Relaxed structures from a DFT study of these cases:
- Mo vacancy in Al8Mo3 (C2/m)
- Al vacancy in Al8Mo3 (C2/m)
- Mo on Al's site in Al8Mo3 (C2/m)
- interstitial Mo in Al8Mo3 (C2/m)
- interstitial Al in Al8Mo3 (C2/m)
- Al on Mo's site in Al8Mo3 (C2/m)

They can include metastable forms and reference structures, such as a clean host or a free molecule. Learned potentials proposed many of the starting structures, and made any amorphous part.

A periodic cell (Al161Mo59), relaxed in r2SCAN:
220
Lattice="-6.4852 9.0841 9.8463 6.4852 9.0841 -9.8463 -11.8624 9.0841 -9.8419" pbc="T T T"
Mo -6.892 18.173 -16.312
Al -5.035 16.351 -15.171
Al -3.027 14.532 -14.353
Al -7.614 16.351 -14.345
Al -7.615 19.99 -14.347
Mo -1.168 12.708 -13.196
Mo -5.756 14.531 -13.192
Mo -5.756 18.172 -13.192
Al -3.867 12.709 -12.578
Al -8.458 14.532 -12.572
Al -3.868 16.351 -12.578
Al -8.458 18.171 -12.572
Al -8.462 21.808 -12.574
Al -1.974 10.883 -11.615
Al -6.572 12.712 -11.613
Al -1.982 14.529 -11.62
Al -6.575 16.351 -11.615
Al -6.572 19.991 -11.613
Al -4.603 10.888 -10.738
Al -9.194 12.711 -10.729
Al -0.015 12.716 -10.728
Al -4.602 14.53 -10.741
Al -9.195 16.351 -10.731
Al -4.602 18.172 -10.741
Al -9.194 19.992 -10.729
Al -9.201 23.628 -10.73
Mo 1.901 10.876 -9.856
Mo -2.683 16.351 -9.853
Mo 6.477 9.078 -9.836
Mo -7.277 10.894 -9.846
Mo -2.682 12.706 -9.849
Mo -7.27 14.533 -9.841
Mo -11.862 16.351 -9.84
Mo -7.27 18.169 -9.841
Mo -7.277 21.809 -9.846
Al -5.361 9.073 -8.958
Al -9.951 10.893 -8.953
Al -0.761 10.861 -8.98
Al -5.361 12.707 -8.974
Al -9.948 14.532 -8.957
Al -0.768 14.547 -8.968
Al -5.352 16.351 -8.971
Al -9.948 18.171 -8.957
Al -5.361 19.996 -8.974
Al -9.951 21.81 -8.953
Al 3.795 9.082 -8.929
Al -9.948 25.435 -8.945
Al -7.981 9.081 -8.073
Al -12.569 10.893 -8.069
Al -3.403 10.884 -8.09
Al -7.99 12.711 -8.086
Al 1.205 12.699 -8.094
Al -12.57 14.533 -8.077
Al -3.394 14.531 -8.108
Al -7.985 16.351 -8.086
Al -12.57 18.17 -8.077
Al -3.394 18.172 -8.108
Al -7.99 19.991 -8.086
Al -12.569 21.81 -8.069
Al -7.981 23.622 -8.073
Al -12.587 25.435 -8.056
Al 1.193 9.088 -8.047
Al -1.483 12.664 -7.205
Al -6.095 7.267 -7.103
Al 3.078 7.267 -7.098
Al -10.684 9.083 -7.104
Al -1.511 9.086 -7.095
Al -6.095 10.891 -7.123
Al 3.083 10.901 -7.097
Al -10.681 12.716 -7.111
Al -6.105 14.523 -7.145
Al -10.68 16.351 -7.117
Al -1.513 16.351 -7.092
Al -6.105 18.18 -7.145
Al -10.681 19.987 -7.111
Al -6.095 21.811 -7.123
Al -10.684 23.619 -7.104
Mo -8.793 7.267 -6.485
Mo 0.372 7.267 -6.463
Mo -4.207 9.085 -6.485
Mo -8.787 10.904 -6.486
Mo 0.383 10.901 -6.488
Mo -13.379 12.718 -6.488
Mo -4.202 12.718 -6.511
Mo -8.785 14.537 -6.492
Mo 0.373 14.523 -6.503
Mo -13.384 16.351 -6.489
Mo -4.187 16.351 -6.468
Mo -8.785 18.166 -6.492
Mo -13.379 19.985 -6.488
Mo -4.202 19.985 -6.511
Mo -8.787 21.799 -6.486
Mo -13.377 23.614 -6.466
Al -2.31 14.357 -5.452
Al -2.31 18.346 -5.452
Al -6.917 16.351 -5.354
Al -6.931 5.446 -5.329
Al 2.237 5.453 -5.321
Al -2.348 7.267 -5.324
Al -6.931 9.089 -5.329
Al 2.237 9.082 -5.321
Al -11.522 10.902 -5.329
Al -2.346 10.917 -5.334
Al -6.957 12.697 -5.343
Al 2.24 12.721 -5.337
Al -11.52 14.537 -5.335
Al -11.52 18.166 -5.335
Al -6.957 20.006 -5.343
Al -11.522 21.801 -5.329
Al -4.979 14.438 -4.569
Al -0.263 16.351 -4.566
Al -4.979 18.265 -4.569
Al -0.346 5.438 -4.5
Al -4.929 7.267 -4.505
Al -9.512 9.087 -4.506
Al -0.346 9.096 -4.5
Al -4.933 10.915 -4.505
Al -9.517 12.724 -4.508
Al -0.325 12.691 -4.511
Al -14.095 14.532 -4.511
Al -9.507 16.351 -4.521
Al -14.095 18.171 -4.511
Al -9.517 19.978 -4.508
Al -14.1 21.797 -4.5
Al -4.933 21.788 -4.505
Al -3.102 16.351 -3.909
Mo -7.654 7.267 -3.353
Mo -12.243 12.725 -3.354
Mo -7.633 14.548 -3.36
Mo 1.495 14.544 -3.366
Mo -12.244 16.351 -3.356
Mo -7.633 18.155 -3.36
Mo -12.243 19.978 -3.354
Mo 1.515 3.626 -3.349
Mo -3.071 5.435 -3.349
Mo 1.514 7.267 -3.344
Mo -3.071 9.099 -3.349
Mo -7.653 10.911 -3.35
Mo 1.515 10.908 -3.349
Mo -3.071 12.744 -3.349
Mo -3.071 19.959 -3.349
Al -1.187 14.555 -2.765
Al -1.187 18.147 -2.765
Al -1.183 3.62 -2.714
Al -5.765 5.442 -2.73
Al -1.183 7.267 -2.73
Al -5.765 9.093 -2.73
Al -10.352 10.909 -2.732
Al -1.183 10.914 -2.714
Al -5.752 12.731 -2.685
Al -10.352 14.541 -2.733
Al -14.947 16.351 -2.732
Al -5.785 16.351 -2.737
Al -10.352 18.161 -2.733
Al -14.947 19.979 -2.728
Al -5.752 19.971 -2.685
Al 0.708 1.808 -1.757
Al -3.877 3.616 -1.757
Al 0.7 5.447 -1.764
Al -3.881 7.267 -1.771
Al -8.467 9.09 -1.774
Al 0.7 9.088 -1.764
Al -3.877 10.918 -1.757
Al -8.459 12.735 -1.769
Al 0.708 12.726 -1.757
Al -13.059 14.539 -1.767
Al -3.853 14.707 -1.818
Al -8.464 16.351 -1.759
Al 0.681 16.351 -1.767
Al -3.853 17.996 -1.818
Al -13.059 18.164 -1.767
Al -1.934 1.778 -0.888
Al -1.919 5.447 -0.884
Al -6.498 7.267 -0.898
Al -1.919 9.088 -0.884
Al -6.501 10.903 -0.882
Al -11.089 12.73 -0.892
Al -1.934 12.757 -0.888
Al -6.475 14.572 -0.874
Al -11.09 16.351 -0.889
Al -6.475 18.13 -0.874
Al -15.686 18.159 -0.883
Al -1.919 16.351 -0.809
Mo 0 3.628 0.003
Mo -4.585 5.449 -0.001
Mo -4.585 9.086 -0.001
Mo -9.167 10.913 -0.003
Mo 0 10.907 0.003
Mo -4.584 12.742 -0.009
Mo -9.177 14.542 0
Mo -0.008 14.541 0.011
Mo -13.767 16.351 0
Mo -9.177 18.161 0
Mo -4.606 16.351 0.105
Al -2.666 3.618 0.88
Al -2.67 7.267 0.884
Al -7.253 9.072 0.879
Al -2.666 10.917 0.88
Al -7.247 12.758 0.867
Al -11.846 14.545 0.888
Al -2.69 14.536 0.917
Al -7.261 16.351 0.914
Al -5.286 7.267 1.765
Al -5.281 10.919 1.752
Al -9.888 12.735 1.756
Al -5.292 14.531 1.799
Al -9.873 16.351 1.78
Al -7.968 10.955 2.642
Al -3.403 5.44 2.716
Al -3.403 9.095 2.716
Al -3.403 12.718 2.749
Al -7.996 14.532 2.751
Mo -6.112 9.096 3.343
Mo -6.102 12.718 3.359
Mo -10.693 14.533 3.361
Al -4.214 7.267 4.493
Al -4.245 10.898 4.509
Al -8.832 12.701 4.512
Al -6.81 10.928 5.335
Mo -4.99 9.075 6.48

A periodic cell (Al159Mo61), relaxed in r2SCAN:
220
Lattice="-6.4852 9.0841 9.8463 6.4852 9.0841 -9.8463 -11.8624 9.0841 -9.8419" pbc="T T T"
Mo -6.892 18.163 -16.324
Al -5.045 16.351 -15.189
Al -3.03 14.536 -14.36
Al -7.613 16.351 -14.353
Al -7.609 19.979 -14.358
Mo -1.176 12.716 -13.199
Mo -5.759 14.537 -13.198
Mo -5.759 18.166 -13.198
Al -3.872 12.719 -12.577
Al -8.459 14.536 -12.575
Al -3.874 16.351 -12.582
Al -8.459 18.166 -12.575
Al -8.449 21.795 -12.577
Al -1.984 10.897 -11.607
Al -6.567 12.721 -11.61
Al -1.986 14.535 -11.613
Al -6.572 16.351 -11.61
Al -6.567 19.982 -11.61
Al -4.608 10.902 -10.731
Al -9.189 12.718 -10.729
Al -0.021 12.719 -10.731
Al -4.604 14.537 -10.731
Al -9.195 16.351 -10.729
Al -4.604 18.165 -10.731
Al -9.189 19.985 -10.729
Al -9.194 23.631 -10.744
Mo -2.704 9.09 -9.838
Mo -7.271 10.904 -9.846
Mo 1.886 10.905 -9.842
Mo -2.69 12.72 -9.842
Mo -7.273 14.537 -9.839
Mo -2.685 16.351 -9.84
Mo -7.273 18.166 -9.839
Mo -7.271 21.799 -9.846
Al -5.359 9.084 -8.956
Al 3.784 9.05 -8.977
Al -9.945 10.892 -8.959
Al -0.779 10.899 -8.959
Al -5.358 12.72 -8.956
Al -9.944 14.532 -8.955
Al -0.767 14.538 -8.957
Al -9.944 18.171 -8.955
Al -5.358 19.982 -8.956
Al -9.945 21.811 -8.959
Al -9.94 25.435 -8.961
Al -5.353 16.351 -8.95
Al -12.653 25.435 -8.15
Al -7.98 9.084 -8.08
Al 1.169 9.094 -8.058
Al -12.572 10.883 -8.082
Al -3.4 10.903 -8.075
Al -7.981 12.715 -8.076
Al 1.201 12.714 -8.083
Al -12.564 14.528 -8.08
Al -3.391 14.537 -8.076
Al -7.978 16.351 -8.073
Al -12.564 18.174 -8.08
Al -3.391 18.165 -8.076
Al -7.981 19.988 -8.076
Al -12.572 21.819 -8.082
Al -7.98 23.619 -8.08
Al -6.094 7.267 -7.11
Al 3.072 7.267 -7.093
Al -10.689 9.072 -7.125
Al -1.515 9.088 -7.103
Al -6.093 10.902 -7.113
Al 3.089 10.885 -7.128
Al -10.677 12.711 -7.111
Al -1.5 12.711 -7.128
Al -6.091 14.534 -7.106
Al -10.676 16.351 -7.112
Al -1.494 16.351 -7.101
Al -6.091 18.169 -7.106
Al -10.677 19.992 -7.111
Al -6.093 21.8 -7.113
Al -10.689 23.63 -7.125
Mo -8.79 7.267 -6.492
Mo 0.368 7.267 -6.467
Mo -4.207 9.087 -6.484
Mo -8.788 10.9 -6.486
Mo 0.382 10.905 -6.486
Mo -13.373 12.71 -6.493
Mo -4.203 12.723 -6.489
Mo -8.788 14.535 -6.487
Mo 0.395 14.527 -6.498
Mo -13.368 16.351 -6.494
Mo -4.191 16.351 -6.455
Mo -8.788 18.168 -6.487
Mo -13.373 19.993 -6.493
Mo -4.203 19.979 -6.489
Mo -8.788 21.803 -6.486
Mo -13.377 23.624 -6.478
Al -6.936 5.447 -5.333
Al 2.235 5.442 -5.329
Al -2.349 7.267 -5.329
Al -6.936 9.087 -5.333
Al 2.235 9.092 -5.329
Al -11.519 10.893 -5.337
Al -2.354 10.907 -5.331
Al -6.941 12.716 -5.33
Al 2.255 12.706 -5.347
Al -11.518 14.533 -5.335
Al -2.322 14.496 -5.348
Al -6.932 16.351 -5.322
Al -11.518 18.17 -5.335
Al -2.322 18.207 -5.348
Al -6.941 19.986 -5.33
Al -11.519 21.81 -5.337
Al -0.345 5.448 -4.506
Al -4.928 7.267 -4.508
Al -9.515 9.083 -4.514
Al -0.345 9.087 -4.506
Al -4.93 10.909 -4.504
Al -9.515 12.718 -4.507
Al -0.318 12.695 -4.525
Al -14.093 14.53 -4.515
Al -4.924 14.514 -4.502
Al -9.514 16.351 -4.507
Al -0.311 16.351 -4.535
Al -14.093 18.172 -4.515
Al -4.924 18.189 -4.502
Al -9.515 19.985 -4.507
Al -14.095 21.807 -4.512
Al -4.93 21.794 -4.504
Mo 1.518 3.636 -3.359
Mo -3.075 5.447 -3.353
Mo -7.661 7.267 -3.355
Mo 1.512 7.267 -3.352
Mo -3.075 9.088 -3.353
Mo -7.661 10.903 -3.352
Mo 1.518 10.899 -3.359
Mo -12.243 12.714 -3.356
Mo -3.081 12.721 -3.361
Mo -7.66 14.538 -3.352
Mo 1.543 14.523 -3.382
Mo -12.241 16.351 -3.359
Mo -2.956 16.351 -3.392
Mo -7.66 18.165 -3.352
Mo -12.243 19.989 -3.356
Mo -3.081 19.982 -3.361
Al -1.134 14.495 -2.765
Al -1.134 18.207 -2.765
Al -1.187 3.625 -2.73
Al -5.773 5.45 -2.732
Al -1.187 7.267 -2.729
Al -5.773 9.085 -2.732
Al -10.357 10.9 -2.731
Al -1.187 10.91 -2.73
Al -5.774 12.727 -2.712
Al -10.358 14.533 -2.727
Al -14.94 16.351 -2.742
Al -5.777 16.351 -2.72
Al -10.358 18.169 -2.727
Al -14.934 19.992 -2.731
Al -5.774 19.976 -2.712
Al 0.726 1.819 -1.775
Al -3.892 3.628 -1.768
Al 0.701 5.447 -1.767
Al -3.882 7.267 -1.767
Al -8.471 9.084 -1.767
Al 0.701 9.087 -1.767
Al -3.892 10.906 -1.768
Al -8.469 12.722 -1.76
Al 0.726 12.715 -1.775
Al -13.058 14.535 -1.77
Al -8.48 16.351 -1.759
Al 0.637 16.351 -1.834
Al -13.058 18.168 -1.77
Al -3.903 14.586 -1.747
Al -3.903 18.116 -1.747
Mo -1.97 16.351 -0.998
Al -1.941 1.792 -0.9
Al -1.919 5.444 -0.888
Al -6.502 7.267 -0.888
Al -1.919 9.09 -0.888
Al -6.506 10.9 -0.885
Al -11.093 12.717 -0.885
Al -1.941 12.743 -0.9
Al -6.51 14.552 -0.864
Al -11.096 16.351 -0.884
Al -15.679 18.156 -0.898
Al -6.51 18.151 -0.864
Mo -0.001 3.625 -0.005
Mo -4.585 5.452 -0.002
Mo 0.002 7.267 -0.002
Mo -4.585 9.083 -0.002
Mo -9.175 10.898 0.004
Mo -0.001 10.909 -0.005
Mo -4.599 12.714 0.005
Mo -9.19 14.529 0.008
Mo 0.01 14.521 -0.025
Mo -13.762 16.351 -0.001
Mo -4.678 16.351 0.106
Al -2.667 3.624 0.883
Al -2.664 7.267 0.883
Al -7.252 9.081 0.889
Al -2.667 10.91 0.883
Al -7.264 12.72 0.888
Al -11.845 14.534 0.89
Al -2.701 14.568 0.869
Al -7.272 16.351 0.908
Al -5.28 7.267 1.767
Al -5.284 10.904 1.763
Al -9.885 12.716 1.771
Al -5.316 14.524 1.789
Al -9.88 16.351 1.775
Al -3.393 5.447 2.725
Al -3.393 9.088 2.725
Al -7.985 10.908 2.718
Al -3.396 12.733 2.718
Al -8 14.531 2.744
Mo -6.09 9.092 3.348
Mo -6.104 12.713 3.361
Mo -10.692 14.532 3.363
Al -4.224 7.267 4.5
Al -4.23 10.913 4.499
Al -8.839 12.712 4.516
Al -6.803 10.923 5.322
Mo -4.943 9.096 6.465
Mo -6.475 9.098 9.821

A periodic cell (Al159Mo61), relaxed in r2SCAN:
220
Lattice="-6.4852 9.0841 9.8463 6.4852 9.0841 -9.8463 -11.8624 9.0841 -9.8419" pbc="T T T"
Mo -6.894 18.172 -16.334
Al -5.038 16.351 -15.179
Al -3.027 14.535 -14.356
Al -7.617 16.351 -14.357
Al -7.616 19.986 -14.357
Mo -1.177 12.72 -13.202
Mo -5.761 14.534 -13.2
Mo -5.761 18.169 -13.2
Al -3.87 12.721 -12.577
Al -8.457 14.535 -12.578
Al -3.87 16.351 -12.578
Al -8.457 18.167 -12.578
Al -8.459 21.801 -12.57
Al -1.98 10.907 -11.607
Al -6.57 12.719 -11.611
Al -1.976 14.541 -11.608
Al -6.57 16.351 -11.612
Al -6.57 19.983 -11.611
Al -4.602 10.906 -10.73
Al -9.191 12.721 -10.729
Al -0.008 12.73 -10.732
Al -4.604 14.536 -10.731
Al -9.191 16.351 -10.733
Al -4.604 18.166 -10.731
Al -9.191 19.982 -10.729
Al -9.196 23.615 -10.727
Mo -2.688 9.086 -9.844
Mo 6.482 9.085 -9.844
Mo -7.274 10.903 -9.844
Mo 1.898 10.91 -9.84
Mo -11.857 12.718 -9.845
Mo -2.682 12.726 -9.838
Mo -7.275 14.536 -9.843
Mo -11.857 16.351 -9.847
Mo -2.697 16.351 -9.841
Mo -7.275 18.167 -9.843
Mo -11.857 19.985 -9.845
Mo -7.274 21.8 -9.844
Al -5.356 9.086 -8.957
Al 3.812 9.088 -8.957
Al -9.945 10.903 -8.953
Al -0.763 10.915 -8.955
Al -5.357 12.721 -8.955
Al -9.942 14.536 -8.956
Al -5.36 16.351 -8.953
Al -9.942 18.167 -8.956
Al -5.357 19.982 -8.955
Al -9.945 21.799 -8.953
Al -9.947 25.435 -8.953
Al -0.754 14.566 -8.942
Al -7.978 9.085 -8.076
Al 1.193 9.092 -8.078
Al -12.572 10.906 -8.076
Al -3.389 10.904 -8.077
Al -7.978 12.719 -8.075
Al 1.186 12.786 -8.072
Al -12.562 14.536 -8.084
Al -3.395 14.537 -8.073
Al -7.978 16.351 -8.074
Al -12.562 18.166 -8.084
Al -3.395 18.166 -8.073
Al -7.978 19.984 -8.075
Al -12.572 21.796 -8.076
Al -7.978 23.618 -8.076
Al -12.57 25.435 -8.073
Al -6.09 7.267 -7.113
Al 3.08 7.267 -7.116
Al -10.681 9.086 -7.11
Al -1.501 9.089 -7.116
Al -6.092 10.901 -7.112
Al 3.074 10.913 -7.126
Al -10.678 12.72 -7.112
Al -1.511 12.722 -7.106
Al -6.094 14.535 -7.108
Al -10.676 16.351 -7.11
Al -1.523 16.351 -7.082
Al -6.094 18.168 -7.108
Al -10.678 19.983 -7.112
Al -6.092 21.802 -7.112
Al -10.681 23.617 -7.11
Mo -8.791 7.267 -6.49
Mo 0.386 7.267 -6.493
Mo -4.202 9.085 -6.494
Mo -8.792 10.901 -6.489
Mo 0.385 10.914 -6.492
Mo -13.384 12.728 -6.493
Mo -4.208 12.719 -6.486
Mo -8.79 14.535 -6.486
Mo -13.362 16.351 -6.491
Mo -4.207 16.351 -6.479
Mo -8.79 18.168 -6.486
Mo -13.384 19.974 -6.493
Mo -4.208 19.984 -6.486
Mo -8.792 21.801 -6.489
Mo -13.379 23.615 -6.488
Mo 0.346 14.552 -6.398
Al 2.241 5.445 -5.34
Al -6.935 5.451 -5.333
Al -2.343 7.267 -5.342
Al -6.935 9.083 -5.333
Al 2.241 9.089 -5.34
Al -11.524 10.903 -5.333
Al -2.353 10.898 -5.335
Al -6.937 12.716 -5.332
Al 2.232 12.709 -5.327
Al -11.519 14.537 -5.33
Al -2.358 14.524 -5.316
Al -6.938 16.351 -5.328
Al -11.519 18.166 -5.33
Al -2.358 18.179 -5.316
Al -6.937 19.986 -5.332
Al -11.524 21.8 -5.333
Al -0.338 5.444 -4.518
Al -4.923 7.267 -4.517
Al -9.512 9.083 -4.509
Al -0.338 9.09 -4.518
Al -4.929 10.901 -4.513
Al -9.514 12.717 -4.507
Al -0.356 12.689 -4.496
Al -14.098 14.537 -4.504
Al -4.934 14.533 -4.502
Al -9.515 16.351 -4.505
Al -0.373 16.351 -4.468
Al -14.098 18.166 -4.504
Al -4.934 18.17 -4.502
Al -9.514 19.986 -4.507
Al -14.101 21.801 -4.51
Al -4.929 21.802 -4.513
Mo 1.518 3.634 -3.355
Mo -3.062 5.447 -3.374
Mo -7.654 7.267 -3.358
Mo 1.519 7.267 -3.362
Mo -3.062 9.087 -3.374
Mo -7.662 10.898 -3.355
Mo 1.518 10.901 -3.355
Mo -12.248 12.719 -3.353
Mo -3.074 12.717 -3.354
Mo 1.512 14.534 -3.354
Mo -12.248 19.984 -3.353
Mo -3.074 19.985 -3.354
Mo -7.661 14.533 -3.35
Mo -12.246 16.351 -3.35
Mo -3.08 16.351 -3.345
Mo -7.661 18.17 -3.35
Al -1.177 7.267 -2.75
Al -1.183 3.637 -2.728
Al -5.764 5.449 -2.733
Al -5.764 9.085 -2.733
Al -10.356 10.898 -2.731
Al -1.183 10.897 -2.728
Al -5.775 12.714 -2.73
Al -10.356 14.532 -2.727
Al -1.19 14.525 -2.721
Al -14.942 16.351 -2.712
Al -5.775 16.351 -2.722
Al -10.356 18.17 -2.727
Al -1.19 18.177 -2.721
Al -14.944 19.985 -2.724
Al -5.775 19.988 -2.73
Al 0.707 1.82 -1.764
Al -3.88 3.627 -1.786
Al 0.705 5.452 -1.773
Al -3.867 7.267 -1.796
Al -8.462 9.078 -1.761
Al 0.705 9.082 -1.773
Al -3.88 10.908 -1.786
Al -8.465 12.712 -1.76
Al 0.707 12.715 -1.764
Al -13.051 14.533 -1.76
Al -3.888 14.529 -1.759
Al -8.468 16.351 -1.762
Al 0.701 16.351 -1.761
Al -13.051 18.17 -1.76
Al -3.888 18.173 -1.759
Al -1.919 1.821 -0.884
Al -1.911 5.449 -0.902
Al -6.473 7.267 -0.877
Al -1.911 9.085 -0.902
Al -6.494 10.889 -0.886
Al -11.088 12.713 -0.883
Al -1.919 12.714 -0.884
Al -6.505 14.529 -0.881
Al -11.09 16.351 -0.884
Al -1.924 16.351 -0.882
Al -15.681 18.172 -0.881
Al -6.505 18.174 -0.881
Mo -4.55 5.442 -0.066
Mo -4.55 9.092 -0.066
Mo -9.167 10.893 0.008
Mo -4.588 12.709 0.006
Mo -9.173 14.532 0.002
Mo -0.003 14.533 0.002
Mo -13.763 16.351 0
Mo -4.589 16.351 0.004
Al -2.675 3.643 0.875
Al -2.673 7.267 0.869
Al -7.239 9.053 0.904
Al -2.675 10.892 0.875
Al -7.248 12.704 0.892
Al -11.841 14.533 0.89
Al -2.674 14.531 0.89
Al -7.253 16.351 0.889
Mo -5.292 7.267 1.821
Al -5.299 10.833 1.774
Al -9.875 12.714 1.77
Al -5.292 14.526 1.768
Al -9.873 16.351 1.768
Al -3.394 5.465 2.73
Al -3.394 9.07 2.73
Al -7.996 10.896 2.74
Al -3.411 12.706 2.721
Al -7.986 14.53 2.73
Mo -6.14 9.067 3.448
Mo -6.101 12.704 3.355
Mo -10.688 14.533 3.352
Al -4.253 10.91 4.519
Al -8.838 12.72 4.512
Al -4.247 7.267 4.554
Al -6.841 10.93 5.351
Mo -4.973 9.084 6.492

A periodic cell (Al159Mo61), relaxed in r2SCAN:
220
Lattice="-6.4852 9.0841 9.8463 6.4852 9.0841 -9.8463 -11.8624 9.0841 -9.8419" pbc="T T T"
Mo -6.891 18.162 -16.342
Al -5.038 16.351 -15.175
Al -7.614 16.351 -14.354
Al -7.606 19.966 -14.352
Al -3.031 14.539 -14.349
Mo -1.178 12.73 -13.187
Mo -5.76 14.538 -13.194
Mo -5.76 18.164 -13.194
Al -3.872 12.73 -12.566
Al -8.456 14.541 -12.571
Al -3.875 16.351 -12.57
Al -8.456 18.162 -12.571
Al -8.449 21.786 -12.573
Al -1.986 10.911 -11.603
Al -6.562 12.726 -11.6
Al -1.988 14.543 -11.589
Al -6.568 16.351 -11.6
Al -6.562 19.977 -11.6
Al -4.607 10.906 -10.723
Al -9.189 12.726 -10.724
Al -0.025 12.741 -10.71
Al -4.598 14.547 -10.708
Al -9.191 16.351 -10.722
Al -4.598 18.156 -10.708
Al -9.189 19.977 -10.724
Al -9.189 23.614 -10.735
Mo 1.902 10.892 -9.858
Mo -7.281 10.899 -9.847
Mo -2.686 12.726 -9.816
Mo -7.275 14.536 -9.835
Mo -11.863 16.351 -9.835
Mo -2.683 16.351 -9.822
Mo -7.275 18.166 -9.835
Mo -7.281 21.804 -9.847
Al -5.362 9.078 -8.96
Al 3.817 9.075 -8.974
Al -9.946 10.901 -8.956
Al -0.769 10.88 -8.97
Al -9.946 21.802 -8.956
Al -9.945 25.435 -8.961
Al -5.348 12.734 -8.946
Al -9.947 14.535 -8.947
Al -0.769 14.59 -8.921
Al -5.36 16.351 -8.922
Al -9.947 18.167 -8.947
Al -5.348 19.968 -8.946
Al -7.979 9.082 -8.076
Al 1.199 9.076 -8.087
Al -12.56 10.896 -8.077
Al -3.408 10.89 -8.086
Al -7.979 12.715 -8.071
Al 1.198 12.695 -8.093
Al -12.563 14.533 -8.065
Al -7.981 16.351 -8.063
Al -12.563 18.17 -8.065
Al -7.979 19.987 -8.071
Al -12.56 21.807 -8.077
Al -7.979 23.621 -8.076
Al -12.559 25.435 -8.083
Al -3.289 14.581 -7.978
Al -3.289 18.121 -7.978
Al -6.096 7.267 -7.107
Al 3.085 7.267 -7.115
Al -10.68 9.08 -7.108
Al -1.507 9.079 -7.116
Al -6.1 10.89 -7.118
Al 3.09 10.884 -7.127
Al -10.683 12.712 -7.106
Al -1.509 12.674 -7.147
Al -6.108 14.52 -7.107
Al -10.684 16.351 -7.104
Al -6.108 18.183 -7.107
Al -10.683 19.99 -7.106
Al -6.1 21.812 -7.118
Al -10.68 23.623 -7.108
Mo -1.354 16.351 -6.807
Mo -8.796 7.267 -6.491
Mo 0.384 7.267 -6.496
Mo -4.209 9.079 -6.49
Mo -8.797 10.894 -6.488
Mo 0.386 10.886 -6.495
Mo -13.378 12.707 -6.486
Mo -4.224 12.695 -6.489
Mo -8.803 14.529 -6.481
Mo -13.38 16.351 -6.477
Mo -8.803 18.174 -6.481
Mo -13.378 19.996 -6.486
Mo -4.224 20.008 -6.489
Mo -8.797 21.808 -6.488
Mo -13.376 23.625 -6.495
Mo 0.383 14.478 -6.441
Mo -4.283 16.351 -6.425
Al -6.942 5.455 -5.327
Al 2.239 5.455 -5.336
Al -2.352 7.267 -5.334
Al -6.942 9.08 -5.327
Al 2.239 9.079 -5.336
Al -11.52 10.893 -5.329
Al -2.36 10.885 -5.337
Al -6.954 12.693 -5.331
Al 2.267 12.668 -5.335
Al -2.413 14.398 -5.32
Al -11.518 14.531 -5.328
Al -6.945 16.351 -5.34
Al -11.518 18.172 -5.328
Al -2.413 18.304 -5.32
Al -6.954 20.01 -5.331
Al -11.52 21.81 -5.329
Al -0.341 5.454 -4.511
Al -4.93 7.267 -4.508
Al -9.516 9.079 -4.502
Al -0.341 9.08 -4.511
Al -4.937 10.888 -4.507
Al -9.522 12.707 -4.502
Al -0.328 12.654 -4.499
Al -14.092 14.523 -4.502
Al -4.98 14.486 -4.522
Al -9.519 16.351 -4.506
Al -14.092 18.18 -4.502
Al -4.98 18.216 -4.522
Al -9.522 19.996 -4.502
Al -14.091 21.82 -4.506
Al -4.937 21.815 -4.507
Al -0.283 16.351 -4.398
Mo -3.042 16.351 -3.456
Mo 1.516 3.641 -3.351
Mo -3.073 5.455 -3.351
Mo 1.517 7.267 -3.354
Mo -3.073 9.08 -3.351
Mo 1.516 10.893 -3.351
Mo -3.074 12.704 -3.356
Mo -7.659 14.526 -3.35
Mo 1.514 14.529 -3.38
Mo -12.246 16.351 -3.35
Mo -7.659 18.177 -3.35
Mo -3.074 19.999 -3.356
Mo -7.661 7.267 -3.344
Mo -7.663 10.889 -3.341
Mo -12.244 12.711 -3.348
Mo -12.244 19.992 -3.348
Al -5.778 16.351 -2.758
Al -1.187 3.652 -2.714
Al -5.773 5.454 -2.728
Al -1.183 7.267 -2.732
Al -5.773 9.08 -2.728
Al -10.357 10.888 -2.72
Al -1.187 10.883 -2.714
Al -5.778 12.698 -2.712
Al -10.356 14.529 -2.727
Al -1.18 14.5 -2.72
Al -14.934 16.351 -2.728
Al -10.356 18.174 -2.727
Al -1.18 18.203 -2.72
Al -14.934 20.001 -2.726
Al -5.778 20.004 -2.712
Al 0.718 1.827 -1.762
Al -3.891 3.645 -1.764
Al 0.706 5.457 -1.762
Al -3.884 7.267 -1.763
Al 0.706 9.077 -1.762
Al -3.891 10.89 -1.764
Al -8.472 12.708 -1.756
Al 0.718 12.708 -1.762
Al -13.05 14.531 -1.764
Al -3.881 14.544 -1.802
Al -8.478 16.351 -1.775
Al 0.729 16.351 -1.76
Al -13.05 18.171 -1.764
Al -3.881 18.159 -1.802
Al -8.473 9.076 -1.743
Al -1.921 1.825 -0.886
Al -1.918 5.46 -0.878
Al -6.49 7.267 -0.885
Al -1.918 9.074 -0.878
Al -6.51 10.878 -0.863
Al -11.092 12.712 -0.877
Al -1.921 12.71 -0.886
Al -6.5 14.544 -0.899
Al -11.091 16.351 -0.889
Al -1.915 16.351 -0.914
Al -15.674 18.172 -0.888
Al -6.5 18.159 -0.899
Mo -0.001 3.635 -0.001
Mo -4.58 5.453 0.009
Mo -4.58 9.082 0.009
Mo -9.171 10.893 0.03
Mo -0.001 10.899 -0.001
Mo -4.584 12.726 -0.012
Mo -9.174 14.538 -0.001
Mo -0.005 14.536 -0.02
Mo -13.765 16.351 -0.004
Mo -4.581 16.351 -0.022
Mo -9.174 18.164 -0.001
Al -2.666 3.633 0.887
Al -2.674 7.267 0.902
Al -7.254 9.028 0.926
Al -2.666 10.902 0.887
Al -7.254 12.739 0.877
Al -11.847 14.541 0.887
Al -2.668 14.544 0.872
Al -7.258 16.351 0.884
Al -5.276 7.267 1.821
Al -5.287 10.923 1.754
Al -9.893 12.729 1.761
Al -5.286 14.542 1.759
Al -9.879 16.351 1.768
Al -3.399 5.435 2.736
Al -3.399 9.1 2.736
Al -7.994 10.945 2.7
Al -3.396 12.735 2.719
Al -7.993 14.539 2.731
Mo -6.102 9.141 3.406
Mo -6.099 12.732 3.351
Mo -10.694 14.54 3.357
Al -4.214 7.267 4.509
Al -4.218 10.951 4.512
Al -8.845 12.733 4.51
Al -6.814 10.965 5.347
Mo -4.971 9.09 6.466
Mo -6.49 9.083 9.826
